Relaxed point defects in Ca3Cd2Ga9 (Immm)

Each is one defect in a periodic cell, named by the atoms that it adds and removes. Nearby atoms may have rearranged, and its site needn't be the most stable one. Unless it was free, the lattice is the bulk crystal's, which may come from another functional.

One interstitial H atom (Ca9Cd6Ga27H), relaxed in r2SCAN with the lattice free:
43
Lattice="0 9.9312 -0.0026 -6.4895 -4.9675 6.668 6.4895 -4.9675 6.668" pbc="T T T"
Ga -0.03 2.716 1.973
Ga 0.049 7.192 1.992
Ga 2.166 1.345 2.262
Ca 2.166 4.907 2.544
Ca -2.166 4.963 2.524
Ca 0.032 -0.035 4.051
Ga -0.01 3.682 4.457
Ga 0.016 6.207 4.451
Ga 4.316 6.207 4.451
Ga -2.141 -2.27 4.607
Ga 2.166 -2.271 4.631
Ga -2.179 2.212 4.603
Ga 2.166 2.245 4.704
Cd -4.323 -2.068 6.641
Cd 0.049 -2.057 6.643
Cd 4.283 -2.057 6.643
Ga -2.124 -0.106 6.618
Ga 2.166 0.029 6.628
Cd -4.323 1.771 6.592
Cd -0.064 1.978 6.619
Cd 4.396 1.978 6.619
Ca -6.435 4.944 6.623
Ca -2.212 4.944 6.623
Ca 2.166 4.916 6.641
H -4.323 4.098 6.922
Ga -2.128 -2.252 8.641
Ga 2.166 -2.296 8.615
Ga 2.166 2.226 8.629
Ga -4.323 -6.181 8.702
Ga -2.206 2.225 8.66
Ga -0.014 -6.27 8.781
Ga 4.346 -6.27 8.781
Ga 0.002 -3.75 8.822
Ga 4.33 -3.75 8.822
Ca 0.008 -0.004 9.192
Ca -2.19 -5.002 10.719
Ca 2.166 -5.048 10.696
Ga -2.147 -1.286 11.125
Ga 2.166 -1.298 11.057
Ga 2.166 1.258 11.102
Ga -0.017 -7.237 11.275
Ga 0.021 -2.755 11.271
Ga -0.033 -5.073 13.286
